Relaxed point defects in NaHf2Au3O6 (C2/m)

Each is one defect in a periodic cell, named by the atoms that it adds and removes. Nearby atoms may have rearranged, and its site needn't be the most stable one. Unless it was free, the lattice is the bulk crystal's, which may come from another functional.

O in place of one Hf atom (Au15Hf9Na5O31, charge -6), loosely relaxed in r2SCAN:
60
Lattice="7.6379 0 -6.1939 0 9.9069 0 6.6864 4.9534 6.1753" pbc="T T T"
Na 7.647 0.395 -5.887
O 6.734 5.291 -4.969
O 6.084 1.675 -4.887
O 8.915 2.072 -4.723
Au 9.49 6.655 -3.167
Au 6.593 8.198 -3.211
Au 10.177 3.418 -3.128
Au 9.613 9.818 -3.099
Au 6.482 1.789 -2.963
Au 6.517 5.016 -3.02
O 6.769 8.08 -1.175
O 12.121 8.072 -1.215
O 3.605 9.772 -1.174
O 3.976 3.06 -1.126
O 9.537 3.121 -1.143
O 3.909 6.659 -1.116
O 9.488 6.729 -1.104
O 9.246 9.999 -1.107
O 12.431 11.748 -1.103
O 6.701 1.96 -0.964
O 6.298 4.852 -1.006
O 12.237 5.03 -1.009
Na 2.614 4.844 -0.443
Na 5.683 9.891 -0.306
Hf 2.832 8.23 -0.168
Hf 11.383 13.271 -0.172
Hf 5.739 6.607 -0.086
Hf 8.575 8.294 -0.138
Na 8.439 4.944 -0.028
Hf 11.422 6.68 -0.043
Na 11.533 9.883 0.002
Hf 14.249 11.521 0.007
Hf 8.475 11.636 -0.036
Hf 2.682 1.718 0.258
Hf 5.41 3.307 0.294
O 10.506 4.899 0.904
O 4.661 8.005 0.934
O 7.81 9.915 0.94
O 13.126 13.152 0.947
O 1.785 6.739 0.979
O 7.509 6.934 0.973
O 10.257 8.141 0.992
O 4.808 11.361 1.007
O 10.315 11.811 0.977
O 7.448 3.126 1.097
O 2.347 9.659 1.106
O 3.408 3.545 1.15
O 5.413 5.151 1.243
Au 10.382 4.883 2.964
Au 7.775 6.734 3.034
Au 4.644 8.118 2.992
Au 10.465 8.11 3.046
Au 7.547 10.019 2.966
Au 4.828 11.439 3.05
Au 10.46 11.649 3.006
Au 7.571 13.176 3.134
Au 5.028 5.115 3.212
O 7.307 10.24 4.923
O 8.023 6.606 4.99
O 7.655 13.149 5.171

O in place of one Hf atom (Au15Hf9Na5O31, charge -5, atomic moments summing to 0.9 μB), loosely relaxed in r2SCAN:
60
Lattice="7.6379 0 -6.1939 0 9.9069 0 6.6864 4.9534 6.1753" pbc="T T T"
Na 7.658 0.272 -5.963
O 6.491 8.21 -5.195
O 6.709 5.297 -4.979
O 6.174 1.603 -4.948
O 9.062 2.122 -4.493
Au 10.19 3.498 -3.264
Au 9.475 6.659 -3.16
Au 6.629 8.198 -3.169
Au 9.588 9.765 -3.102
Au 6.505 1.745 -3.006
Au 6.496 5.032 -3.027
O 9.624 3.121 -1.201
O 12.141 8.04 -1.213
O 4.014 2.98 -1.136
O 3.919 6.694 -1.112
O 9.484 6.74 -1.093
O 6.772 8.065 -1.132
O 3.569 9.849 -1.102
O 9.274 9.953 -1.104
O 12.419 11.8 -1.089
O 6.698 1.968 -1.005
O 6.28 4.874 -1.007
O 12.118 4.973 -1.037
Na 2.619 4.828 -0.622
Na 5.688 9.896 -0.286
Hf 2.811 8.231 -0.158
Na 8.459 4.944 -0.054
Hf 8.571 8.285 -0.08
Hf 8.497 11.634 -0.142
Hf 5.73 6.614 -0.043
Hf 11.432 6.671 -0.036
Na 11.528 9.87 -0.044
Hf 14.245 11.508 -0.008
Hf 11.386 13.249 -0.015
Hf 2.737 1.703 0.236
Hf 5.457 3.302 0.266
O 4.63 8.022 0.947
O 7.815 9.949 0.92
O 3.342 3.59 1.032
O 10.496 4.913 0.97
O 1.772 6.759 0.978
O 7.496 6.93 1.039
O 10.284 8.121 1.005
O 4.81 11.393 1.025
O 10.271 11.791 0.989
O 7.477 3.112 1.051
O 2.248 9.69 1.083
O 5.407 5.123 1.262
Au 7.529 10.036 2.938
Au 10.365 4.924 3.029
Au 4.633 8.113 2.999
Au 10.502 8.055 3.043
Au 10.452 11.666 3.018
Au 7.722 6.777 3.11
Au 4.82 11.497 3.07
Au 7.584 13.158 3.092
Au 4.966 5.085 3.215
O 7.269 10.23 4.896
O 8.001 6.687 5.082
O 7.657 13.141 5.134

O in place of one Au atom (Au14Hf10Na5O31, charge +1), loosely relaxed in r2SCAN:
60
Lattice="7.6379 0 -6.1939 0 9.9069 0 6.6864 4.9534 6.1753" pbc="T T T"
Na 7.624 9.902 -6.108
O 6.531 1.886 -5.127
O 6.527 8.021 -5.122
O 7.431 4.956 -4.847
O 8.34 4.954 -3.624
Au 6.644 1.794 -3.09
Au 9.55 3.047 -3.133
Au 9.54 6.859 -3.128
Au 6.62 8.096 -3.083
Au 9.517 9.901 -3.122
O 3.915 3.115 -1.07
O 9.66 3.064 -1.103
O 12.128 4.954 -1.051
O 3.906 6.785 -1.068
O 9.648 6.833 -1.097
O 6.759 8.063 -1.057
O 3.607 9.906 -1.085
O 9.242 9.903 -1.094
O 6.751 11.743 -1.06
O 6.411 4.955 -1
O 12.502 8.103 -1.029
O 12.498 11.726 -1.032
Na 8.543 4.955 -0.094
Hf 2.898 1.635 -0.045
Hf 0.026 3.251 -0.013
Hf 5.721 3.372 -0.049
Hf 5.714 6.535 -0.048
Hf 0.013 6.649 -0.01
Hf 11.427 6.612 0.003
Hf 2.895 8.271 -0.048
Hf 8.532 8.258 -0.008
Na 11.346 9.909 -0.044
Hf 8.531 11.556 -0.024
Hf 11.422 13.206 0.016
Na 2.814 4.956 0.14
Na 5.711 9.903 0.09
O 1.795 3.008 1.041
O 7.486 3.083 1.043
O 10.706 4.959 1.036
O 10.333 8.045 1.038
O 2.182 9.908 1.049
O 10.322 11.776 1.041
O 4.94 4.951 1.102
O 7.476 6.827 1.052
O 1.777 6.924 1.052
O 4.597 8.014 1.083
O 7.871 9.909 1.061
O 4.603 11.793 1.084
Au 4.715 4.953 3.116
Au 10.502 4.956 3.063
Au 7.595 6.766 3.078
Au 4.663 8.086 3.118
Au 10.459 8.1 3.074
Au 7.539 9.906 3.081
Au 4.687 11.728 3.114
Au 10.45 11.711 3.076
Au 7.573 13.052 3.075
O 7.727 6.783 5.117
O 7.26 9.906 5.112
O 7.731 13.004 5.113

O in place of one Au atom (Au14Hf10Na5O31, charge -1), loosely relaxed in r2SCAN:
60
Lattice="7.6379 0 -6.1939 0 9.9069 0 6.6864 4.9534 6.1753" pbc="T T T"
Hf 7.636 3.344 -6.035
Hf 7.63 6.561 -6.043
O 6.556 1.846 -5.07
O 6.56 8.06 -5.067
O 7.635 4.964 -4.602
Au 9.596 3.1 -3.054
Au 3.804 3.184 -3.071
Au 3.809 6.719 -3.07
Au 9.598 6.798 -3.052
Au 3.81 9.905 -3.078
Au 9.436 9.905 -3.119
Au 6.678 1.775 -3.037
Au 6.666 8.128 -3.032
O 12.58 7.963 -1.068
O 3.576 9.905 -1.052
O 9.184 9.905 -1.073
O 12.577 11.86 -1.067
O 3.934 3.128 -1.037
O 9.68 3.061 -1.021
O 6.443 4.952 -0.988
O 12.123 4.953 -1.028
O 3.93 6.776 -1.038
O 9.674 6.847 -1.018
O 6.8 8.065 -1.004
O 6.792 11.747 -1.007
Na 11.415 9.91 -0.667
Na 8.586 4.955 -0.095
Hf 2.877 1.658 -0.004
Hf 5.746 3.364 -0.021
Hf 5.745 6.543 -0.029
Hf 11.464 6.62 0.036
Hf 2.876 8.247 0.003
Hf 11.462 13.197 0.05
Na 2.851 4.955 0.106
Hf 8.576 8.257 0.072
Na 5.721 9.906 0.083
Hf 8.574 11.559 0.056
O 13.028 9.897 0.816
O 1.841 3.042 1.11
O 7.512 3.104 1.09
O 4.973 4.954 1.112
O 10.732 4.957 1.074
O 7.508 6.801 1.09
O 1.836 6.863 1.112
O 4.648 8.044 1.057
O 10.377 8.061 1.073
O 2.152 9.907 1.057
O 7.891 9.909 1.13
O 4.643 11.77 1.059
O 10.367 11.759 1.074
Au 4.718 4.954 3.132
Au 7.63 6.76 3.139
Au 4.81 8.049 3.09
Au 4.819 11.76 3.089
Au 7.622 13.046 3.141
Au 7.638 9.903 3.17
O 7.73 6.864 5.184
O 7.396 9.904 5.206
O 7.734 12.947 5.185
Na 6.679 4.951 6.136

O in place of one Au atom (Au14Hf10Na5O31, charge -3), loosely relaxed in r2SCAN:
60
Lattice="7.6379 0 -6.1939 0 9.9069 0 6.6864 4.9534 6.1753" pbc="T T T"
Hf 7.623 3.236 -6.084
O 6.843 5.005 -5.224
O 6.6 8.081 -5.175
Au 8.117 2.817 -3.329
Au 6.685 5.338 -3.163
Au 9.532 6.776 -3.169
Au 6.684 8.231 -3.093
Au 9.573 9.92 -3.102
Au 3.938 6.693 -3.045
O 6.317 2.963 -2.394
O 12.12 4.902 -1.197
O 12.576 11.771 -1.151
O 3.865 3.09 -1.085
O 6.562 5.156 -1.076
O 9.681 6.792 -1.147
O 12.533 8.122 -1.085
O 3.539 9.918 -1.104
O 9.368 9.918 -1.066
O 9.683 2.975 -0.969
O 3.976 6.763 -1.01
O 6.782 8.1 -1.016
O 6.873 11.327 -0.585
Hf 5.898 3.16 -0.461
Na 8.662 4.949 -0.155
Hf 11.522 6.562 -0.06
Hf 2.881 8.254 -0.104
Hf 8.63 8.257 -0.107
Na 11.469 9.887 -0.058
Hf 11.424 13.166 -0.089
Hf 2.889 1.674 0.053
Na 2.908 4.902 0.098
Hf 5.773 6.553 0.109
Hf 8.633 11.545 0.159
Na 5.779 9.827 0.416
O 13.268 6.641 0.821
O 7.601 3.291 0.938
O 5.076 4.853 0.955
O 10.776 4.922 1.001
O 1.795 6.828 0.991
O 10.419 7.965 0.975
O 2.185 9.857 1.048
O 4.673 11.788 0.986
O 7.584 6.828 1.056
O 4.597 8.043 1.071
O 10.569 11.688 1.112
O 1.793 3.001 1.169
O 8.177 9.759 1.207
Au 4.798 4.886 2.971
Au 10.514 4.95 3.037
Au 10.439 8.07 3.026
Au 4.81 11.738 3.002
Au 7.662 13.146 2.972
Au 7.67 6.739 3.096
Au 4.746 8.149 3.095
Au 7.843 9.845 3.198
O 7.774 12.984 5.031
O 7.778 6.826 5.13
O 7.461 9.871 5.188
Na 6.7 4.921 6.067
Hf 6.68 11.553 6.152

O in place of one Au atom (Au14Hf10Na5O31, charge -2, atomic moments summing to 0.9 μB), loosely relaxed in r2SCAN:
60
Lattice="7.6379 0 -6.1939 0 9.9069 0 6.6864 4.9534 6.1753" pbc="T T T"
Na 7.639 9.875 -6.189
Hf 7.639 3.227 -6.079
O 6.573 1.741 -5.274
O 6.855 4.988 -5.163
O 6.558 8.01 -5.139
Au 8.476 2.954 -3.392
Au 9.536 6.766 -3.167
Au 6.562 5.236 -3.112
Au 6.653 8.092 -3.08
Au 9.592 9.917 -3.12
Au 3.869 6.7 -3.036
O 6.782 3.135 -2.295
O 3.951 3.082 -1.139
O 12.148 4.897 -1.149
O 6.428 5.187 -1.072
O 9.69 6.782 -1.143
O 12.552 8.106 -1.074
O 3.553 9.893 -1.124
O 9.345 9.897 -1.09
O 12.541 11.755 -1.142
O 9.673 2.974 -0.999
O 3.963 6.777 -0.996
O 6.765 8.046 -1.018
O 6.807 11.368 -0.712
Hf 5.901 3.216 -0.372
Na 8.636 4.954 -0.151
Hf 8.616 8.233 -0.116
Hf 2.85 8.253 -0.1
Hf 11.401 13.157 -0.074
Hf 2.932 1.659 -0.015
Na 2.918 4.911 0.034
Hf 11.535 6.563 -0.042
Na 11.453 9.877 -0.038
Hf 8.6 11.524 0.077
Hf 5.732 6.585 0.192
Na 5.756 9.841 0.333
O 7.575 3.247 0.945
O 1.91 3.08 1.047
O 5.078 4.844 0.999
O 10.755 4.92 0.997
O 1.765 6.828 0.997
O 10.404 7.981 0.97
O 2.206 9.891 1.037
O 4.689 11.798 0.98
O 7.586 6.805 1.06
O 4.574 8.078 1.083
O 10.478 11.696 1.114
O 8.092 9.77 1.154
Au 4.813 4.879 3.019
Au 10.481 8.07 3
Au 4.791 11.726 3.004
Au 7.637 13.141 2.99
Au 10.5 14.832 3.023
Au 7.67 6.716 3.102
Au 4.748 8.157 3.108
Au 7.771 9.842 3.156
O 7.774 6.8 5.136
O 7.737 13.002 5.05
O 7.412 9.866 5.161
Hf 6.663 11.536 6.125

Na in place of one O atom (Au15Hf10Na6O29, charge +1), relaxed in r2SCAN:
60
Lattice="7.6379 0 -6.1939 0 9.9069 0 6.6864 4.9534 6.1753" pbc="T T T"
Na 7.635 9.86 -6.052
O 6.572 1.832 -5.078
O 6.961 4.919 -5.106
O 6.579 8.021 -5.086
Au 9.497 2.978 -3.05
Au 6.684 4.923 -3.086
Au 3.913 6.834 -3.106
Au 6.715 8.105 -3.06
Au 3.83 9.847 -3.052
Au 6.712 1.756 -3.035
Au 3.958 2.904 -3.004
Au 9.487 6.855 -3.018
Au 9.562 9.86 -3.044
Na 2.864 4.861 -1.404
O 6.423 4.922 -1.054
O 3.968 6.799 -1.051
O 12.551 11.75 -1.061
O 9.686 3.042 -1.045
O 12.253 4.923 -1.006
O 9.692 6.799 -0.995
O 6.877 8.029 -1.022
O 12.522 7.988 -1.04
O 3.563 9.884 -1.001
O 9.331 9.861 -1.011
O 6.816 11.756 -0.988
O 4.045 2.933 -0.896
Na 5.759 9.856 -0.134
Na 11.484 9.88 -0.052
Hf 14.262 11.537 -0.051
Na 8.655 4.931 -0.002
Hf 5.775 6.614 -0.004
Hf 2.861 8.206 0.049
Hf 14.284 8.231 0.002
Hf 8.633 11.52 0.03
Hf 11.517 13.132 -0.048
Hf 2.8 1.581 0.07
Hf 5.836 3.334 0.083
Hf 11.475 6.537 0.055
Hf 8.637 8.229 0.099
O 1.737 3.054 1.093
O 7.622 3.118 1.071
O 10.782 4.891 1.087
O 5.181 4.988 1.15
O 1.75 6.827 1.122
O 7.545 6.771 1.086
O 4.668 8.001 1.07
O 10.425 7.997 1.141
O 2.131 9.844 1.111
O 7.841 9.888 1.052
O 10.418 11.729 1.058
Na 2.921 4.93 1.482
Au 4.696 11.755 2.18
Au 7.381 9.892 3.024
Au 7.681 6.699 3.121
Au 4.772 8.056 3.112
Au 7.668 13.04 3.11
Au 5.077 4.921 3.213
O 7.297 9.858 5.074
O 7.791 12.942 5.136
O 7.779 6.768 5.166

Na in place of one O atom (Au15Hf10Na6O29, charge +3), relaxed in r2SCAN:
60
Lattice="7.6379 0 -6.1939 0 9.9069 0 6.6864 4.9534 6.1753" pbc="T T T"
Hf 7.642 3.3 -6.176
Hf 7.639 6.612 -6.179
O 6.579 1.862 -5.09
O 6.979 4.956 -5.11
O 6.584 8.059 -5.093
Na 8.018 9.915 -4.36
Au 9.57 2.965 -3.116
Au 6.724 4.958 -3.079
Au 9.577 6.953 -3.116
Au 6.561 1.93 -3.035
Au 6.561 7.988 -3.037
Au 3.733 9.91 -2.988
Au 10.578 9.904 -2.854
O 9.724 3.048 -1.095
O 4.016 3.341 -1.103
O 11.992 4.953 -1.103
O 4.012 6.573 -1.113
O 9.722 6.872 -1.092
O 12.619 7.95 -1.107
O 9.249 9.904 -1.143
O 12.608 11.859 -1.1
O 6.498 4.95 -1.043
O 6.76 8.06 -1.022
O 6.747 11.758 -1.019
O 3.419 9.907 -0.873
Hf 2.989 1.897 -0.291
Hf 2.987 8.013 -0.291
Na 8.673 4.957 -0.143
Hf 8.606 8.295 -0.058
Hf 8.604 11.523 -0.083
Hf 5.829 6.563 0.047
Hf 11.454 6.602 0.048
Hf 5.828 3.348 0.069
Na 11.485 9.906 0.075
Hf 11.452 13.217 0.06
Na 5.711 9.908 0.174
Na 2.863 4.957 0.264
O 1.816 2.907 1.046
O 7.619 3.132 1.013
O 7.609 6.776 1.012
O 1.813 7.009 1.046
O 4.603 7.981 0.996
O 10.389 8.084 1.023
O 10.382 11.729 1.014
O 4.603 11.833 1.004
O 5.036 4.96 1.107
O 10.777 4.957 1.145
O 7.922 9.913 1.067
Au 7.742 6.839 3.021
Au 4.844 7.99 3.036
Au 10.527 8.248 3.037
Au 10.531 11.564 3.026
Au 4.839 11.815 3.043
Au 7.732 12.971 3.021
Au 4.556 4.954 3.065
Au 7.699 9.91 3.113
Na 6.62 4.957 4.907
O 7.793 6.863 5.06
O 7.79 12.957 5.059
O 7.449 9.911 5.164

Na in place of one O atom (Au15Hf10Na6O29, charge -1), loosely relaxed in r2SCAN:
60
Lattice="7.6379 0 -6.1939 0 9.9069 0 6.6864 4.9534 6.1753" pbc="T T T"
O 6.515 1.905 -5.114
O 6.923 4.953 -5.071
O 6.581 8.154 -5.144
Au 9.722 3.092 -3.264
Au 9.56 9.964 -3.161
Au 6.769 2.063 -3.115
Au 9.495 6.751 -3.098
Au 6.713 8.142 -3.131
Au 6.637 4.995 -3.046
Au 3.561 3.187 -2.46
Na 5.587 10.155 -1.362
O 3.269 9.73 -1.252
O 9.748 3.115 -1.187
O 6.94 2.114 -1.092
O 12.144 5.062 -1.073
O 3.87 6.877 -1.07
O 9.615 6.869 -1.077
O 6.787 8.168 -1.095
O 9.28 9.937 -1.123
O 6.406 4.966 -1.016
O 12.479 8.124 -1.034
O 12.457 11.699 -0.931
Hf 2.738 1.606 -0.371
Na 8.601 4.985 -0.239
Hf 5.695 6.673 -0.137
Hf 8.668 11.623 -0.097
Hf 11.493 13.253 -0.099
Na 2.825 4.986 -0.036
Na 14.264 4.984 0.011
Hf 11.381 6.698 0.045
Hf 14.289 8.276 -0.005
Hf 14.228 11.556 -0.036
O 4.629 1.775 0.132
Hf 2.778 8.242 0.092
Hf 8.611 8.328 0.054
Na 11.435 9.934 0.101
Hf 5.824 3.345 0.299
O 1.86 3.038 0.866
O 7.701 3.21 1.036
O 10.651 4.992 0.956
O 4.927 5.095 0.989
O 7.45 6.884 0.983
O 10.338 8.106 1.047
O 2.162 9.991 0.993
O 10.393 11.855 1.023
O 1.732 6.768 1.071
O 4.622 8.081 1.055
O 7.936 10.021 1.061
Na 5.593 10.102 1.49
Au 10.183 4.928 2.908
Au 5.032 12.385 2.906
Au 7.5 6.763 3.012
Au 4.702 5.172 3.063
Au 4.657 8.064 3.129
Au 7.862 9.947 3.146
Au 10.488 11.765 3.062
Au 7.713 13.096 3.11
O 7.483 6.753 5.05
O 7.367 9.913 5.147
O 7.707 12.976 5.167

Na in place of one O atom (Au15Hf10Na6O29, charge -3), relaxed in r2SCAN:
60
Lattice="7.6379 0 -6.1939 0 9.9069 0 6.6864 4.9534 6.1753" pbc="T T T"
O 6.582 1.763 -5.212
O 6.642 8.294 -5.228
O 7.074 5.054 -5.067
Au 6.739 1.834 -3.226
Au 6.767 8.176 -3.218
Au 9.39 3.256 -3.133
Au 6.829 5.075 -3.078
Au 9.498 6.822 -3.125
Au 10.759 9.593 -2.86
Au 3.76 3.376 -2.336
O 3.203 9.929 -1.359
O 6.95 1.939 -1.235
O 12.132 4.987 -1.183
O 6.917 8.024 -1.207
Na 5.565 10 -1.17
O 9.632 3.19 -1.092
O 6.495 5.122 -1.103
O 9.599 6.805 -1.097
O 3.814 6.718 -1.015
O 9.279 9.989 -1.024
O 12.47 8.279 -0.831
O 12.387 11.604 -0.685
Hf 2.72 1.645 -0.179
Hf 5.837 3.381 -0.164
Hf 11.428 6.733 -0.098
Hf 11.475 13.246 -0.076
Na 8.583 5.043 0.04
Hf 5.672 6.782 -0.049
Hf 8.649 8.349 -0.032
Hf 14.24 8.338 0.022
Hf 2.819 8.376 0.014
Hf 8.606 11.613 -0.016
Na 2.811 5.03 0.157
O 4.652 1.841 0.257
O 4.822 8.555 0.383
Na 11.442 9.953 0.447
O 7.481 3.171 0.907
O 5.022 4.965 0.92
O 10.755 5.031 0.945
O 2.043 10.037 0.852
O 1.789 3.119 1.011
O 1.751 6.909 1.049
O 7.47 6.929 1
O 10.337 8.021 1.01
O 7.917 9.978 1.124
O 10.306 11.949 1.112
Na 5.582 10.116 1.7
Au 10.284 5.024 2.877
Au 4.654 7.503 2.857
Au 4.793 4.868 2.967
Au 7.508 6.918 3.017
Au 4.162 12.075 2.992
Au 10.421 11.751 3.138
Au 7.913 9.947 3.187
Au 6.687 12.601 3.239
O 7.583 6.943 5.035
O 7.819 13.011 5.079
O 7.459 9.942 5.172
Na 6.669 5.017 5.978
Hf 6.659 11.654 6.063

Na in place of one O atom (Au15Hf10Na6O29, charge -2, atomic moments summing to 0.8 μB), loosely relaxed in r2SCAN:
60
Lattice="7.6379 0 -6.1939 0 9.9069 0 6.6864 4.9534 6.1753" pbc="T T T"
Hf 7.57 3.315 -6.131
O 6.568 8.207 -5.195
O 6.53 1.8 -5.114
O 6.929 4.978 -5.07
Au 9.581 3.09 -3.19
Au 6.73 8.172 -3.201
Au 6.708 1.908 -3.119
Au 6.707 4.974 -3.062
Au 9.375 6.701 -3.086
Au 10.825 10.391 -2.995
Au 3.797 3.373 -2.244
O 3.231 9.773 -1.349
O 12.133 5.048 -1.172
O 6.904 8.083 -1.204
O 6.901 2.016 -1.11
O 9.654 3.141 -1.129
O 6.475 4.971 -1.059
O 3.785 6.727 -1.086
O 9.557 6.786 -1.06
Na 5.548 9.992 -1.128
O 9.235 9.936 -1.035
O 12.522 8.145 -0.919
O 12.471 11.699 -0.889
Hf 2.692 1.544 -0.267
Hf 5.682 6.736 -0.227
Hf 8.627 11.557 -0.07
Hf 11.466 13.251 -0.131
Na 8.566 4.992 -0.033
Hf 11.397 6.72 -0.032
Hf 8.621 8.333 0.035
Hf 14.247 11.572 -0.033
Hf 5.74 3.352 0.082
Na 2.793 4.99 0.12
Hf 2.806 8.283 0.068
Na 11.422 9.93 0.101
O 4.607 1.733 0.246
O 4.775 8.366 0.562
O 2.011 9.956 0.829
O 10.722 4.986 0.931
O 1.827 3.024 0.951
O 7.527 3.155 1.031
O 4.981 5.121 0.958
O 7.379 6.919 0.987
O 10.341 8.059 1.02
O 10.369 11.872 1.023
O 1.719 6.819 1.074
O 7.907 9.986 1.148
Na 5.616 10.055 1.693
Au 10.26 4.917 2.868
Au 4.85 12.46 2.912
Au 4.751 5.224 2.994
Au 7.432 6.863 3
Au 4.174 7.912 3.036
Au 10.449 11.703 3.058
Au 7.604 13.041 3.07
Au 7.896 9.904 3.216
O 7.53 6.852 5.017
O 7.712 12.937 5.093
O 7.402 9.908 5.199
Na 6.615 4.982 6.1

Na in place of one O atom (Au15Hf10Na6O29, charge -4, atomic moments summing to 0.8 μB), loosely relaxed in r2SCAN:
60
Lattice="7.6379 0 -6.1939 0 9.9069 0 6.6864 4.9534 6.1753" pbc="T T T"
O 6.611 1.777 -5.236
O 6.678 8.314 -5.189
O 7.006 5.079 -5.113
Au 6.806 1.796 -3.259
Au 6.798 8.206 -3.183
Au 9.442 3.352 -3.092
Au 6.811 5.115 -3.117
Au 9.503 6.766 -3.117
Au 10.726 9.37 -3.07
Au 3.72 6.845 -2.996
Au 3.768 3.335 -2.381
O 6.987 1.882 -1.277
O 3.196 9.968 -1.258
O 6.918 8.047 -1.177
Na 5.548 9.992 -1.155
O 12.08 4.978 -1.058
O 6.559 5.183 -1.135
O 9.613 6.804 -1.085
O 9.67 3.223 -1.041
O 3.798 6.779 -0.984
O 9.314 9.989 -0.992
O 12.481 8.252 -0.875
O 12.366 11.71 -0.693
Hf 5.851 3.399 -0.292
Hf 2.726 1.687 -0.061
Hf 11.436 6.726 -0.079
Hf 5.657 6.763 0
Hf 8.66 8.36 -0.028
Hf 14.237 8.362 0.016
Hf 8.621 11.622 -0.032
Na 2.8 5.061 0.105
Na 8.582 5.053 0.056
Hf 2.803 8.412 0.11
Hf 11.473 13.301 0.068
O 4.686 1.877 0.227
Na 11.41 9.97 0.282
O 4.824 8.549 0.412
O 7.456 3.174 0.847
O 4.964 4.899 0.751
O 1.92 10.078 0.867
O 1.778 3.21 1.037
O 10.703 5.093 1.047
O 7.495 6.92 1.006
O 10.351 8.046 1.017
O 1.724 6.881 1.057
O 7.915 9.987 1.124
O 10.285 11.939 1.158
Na 5.633 10.095 1.675
Au 4.759 7.305 2.847
Au 4.763 4.624 2.946
Au 10.222 5.083 2.97
Au 7.585 6.936 3.026
Au 4.084 11.844 3.014
Au 7.924 9.962 3.184
Au 6.646 12.517 3.201
O 7.648 7.002 5.052
O 7.839 13.044 5.111
O 7.448 9.968 5.161
Na 6.657 5.032 5.849
Hf 6.651 11.695 6.027

Hf in place of one O atom (Au15Hf11Na5O29, charge +2), loosely relaxed in r2SCAN:
60
Lattice="7.6379 0 -6.1939 0 9.9069 0 6.6864 4.9534 6.1753" pbc="T T T"
Hf 7.593 3.292 -6.139
O 6.545 1.802 -5.136
O 6.87 4.899 -5.064
O 6.595 8.144 -5.075
Au 6.811 2.03 -3.163
Au 9.582 3.069 -3.083
Au 6.758 7.984 -3.091
Au 3.75 3.232 -2.952
Au 6.624 4.947 -3.046
Au 3.738 6.751 -2.986
Au 9.522 6.791 -3.013
Na 5.691 10.002 -1.618
O 6.983 2.142 -1.167
O 6.807 8.012 -1.059
O 3.029 9.817 -1.065
O 9.72 3.076 -1.047
O 6.407 4.904 -1.011
O 12.055 4.957 -1
O 9.636 6.838 -0.983
O 12.46 8.008 -0.989
O 3.855 3.296 -0.884
O 3.879 6.778 -0.925
O 9.231 9.897 -0.893
O 12.452 11.733 -0.868
Hf 2.845 1.724 -0.112
Na 8.579 4.919 -0.081
Hf 5.752 6.549 -0.035
Hf 2.748 8.145 0.042
Hf 8.581 8.267 0.022
Na 11.384 9.888 -0.012
Hf 8.625 11.584 -0.05
Hf 5.743 3.272 0.105
Hf 11.385 6.576 0.147
O 4.969 11.134 0.13
Hf 14.198 11.53 0.071
Hf 11.449 13.183 0.109
Na 2.832 4.954 0.322
O 1.75 3.037 1.077
O 10.627 4.946 1.136
O 7.441 6.839 1.095
O 4.75 8.17 1.085
O 7.518 9.936 1.137
O 7.492 12.946 1.123
O 5.081 5.001 1.152
O 1.72 6.79 1.165
O 10.302 8.039 1.182
O 10.304 11.791 1.16
Hf 5.516 10.024 1.59
Au 2.481 10.033 2.152
Au 4.696 12.109 2.931
Au 10.019 4.911 3.072
Au 7.565 6.763 3.111
Au 4.758 5.002 3.174
Au 4.648 7.937 3.202
Au 7.756 9.917 3.244
Au 7.549 12.987 3.165
O 7.718 6.82 5.14
O 7.422 9.898 5.237
O 7.672 12.933 5.212
Na 6.608 4.95 6.028

Hf in place of one O atom (Au15Hf11Na5O29, charge +4), loosely relaxed in r2SCAN:
60
Lattice="7.6379 0 -6.1939 0 9.9069 0 6.6864 4.9534 6.1753" pbc="T T T"
Hf 7.603 6.621 -6.106
O 6.625 1.778 -5.228
O 6.598 8.154 -5.15
O 6.976 4.934 -5.095
Au 9.52 10.22 -3.843
Au 6.858 1.791 -3.226
Au 6.81 8.005 -3.165
Au 9.493 3.216 -3.078
Au 6.772 4.9 -3.083
Au 9.585 6.745 -3.058
Au 3.786 3.119 -3.011
Au 3.766 6.713 -3.036
Au 11.383 8.96 -2.599
Na 5.654 9.849 -1.351
O 6.871 1.895 -1.184
O 6.912 7.886 -1.152
O 6.516 4.901 -1.064
O 12.027 4.931 -1.084
O 3.919 3.144 -0.954
O 9.654 3.091 -1.045
O 3.896 6.636 -0.991
O 9.667 6.78 -1.029
O 12.453 8.098 -1.025
O 3.2 9.908 -0.979
O 9.319 9.86 -0.86
O 12.508 11.755 -0.933
Hf 5.797 6.531 -0.057
Hf 2.862 8.089 -0.122
Hf 8.619 11.538 -0.074
Hf 2.819 1.766 -0.036
Hf 5.808 3.289 -0.046
Hf 8.615 8.207 -0.015
Na 8.608 4.929 0.079
Hf 11.443 6.569 0.052
Hf 11.43 13.22 0.091
Na 2.866 4.942 0.268
Na 11.413 9.9 0.4
O 4.845 8.326 0.735
O 4.829 11.407 0.892
O 1.748 3.116 1.076
O 5.102 4.908 1.073
O 10.71 4.956 1.146
O 7.436 6.831 1.102
O 1.827 6.868 1.109
O 10.326 7.959 1.147
O 7.51 9.855 1.102
O 10.296 11.807 1.127
O 7.459 12.885 1.08
Hf 5.569 9.797 1.777
Au 4.732 4.901 3.087
Au 10.136 4.947 3.107
Au 7.57 6.773 3.106
Au 7.554 12.974 3.097
Au 7.851 9.903 3.213
Au 4.364 11.863 3.236
O 7.759 6.839 5.125
O 7.745 12.951 5.125
O 7.474 9.946 5.186
Na 6.594 4.942 5.79
Hf 6.628 8.283 6.123
